Relaxed structures: I4/mmm Ca4P2O(001) on P213 RuSi(100)

1 cell of Ca4P2O(001) on 1 of RuSi(100), with [100] along [010]; the film is strained by +4.9% and +4.9% in the plane and −2.1% along its normal. The learned potential PET-MAD placed the film on the substrate, for up to three pairs of terminations. DFT then relaxed up to 6 Å on each side of the interface, with the rest of the substrate held and the rest of the film rigid, and the same atoms of each slab alone.

The strained slab of I4/mmm Ca4P2O(001) alone (12 Ca, 3 O and 6 P atoms), relaxed in r2SCAN+rVV10:
21
Lattice="4.7012 0 0 0 4.7012 0 0 0 33.6" pbc="T T F"
Ca 2.017 2.454 7.002
P 4.313 4.669 7.44
Ca 1.987 0.027 9.433
O 1.985 2.37 9.386
Ca 4.341 2.365 9.434
P 4.338 0.025 11.429
Ca 1.988 2.375 11.997
Ca 4.338 0.025 14.266
P 1.988 2.374 14.833
Ca 1.988 0.024 16.805
O 4.338 0.024 16.804
Ca 4.338 2.375 16.804
P 1.988 2.375 18.776
Ca 4.338 0.024 19.344
Ca 1.988 2.375 21.613
P 4.338 0.023 22.18
Ca 1.988 0.023 24.172
O 1.987 2.372 24.217
Ca 4.338 2.37 24.172
P 4.326 0.018 26.162
Ca 1.996 2.383 26.598
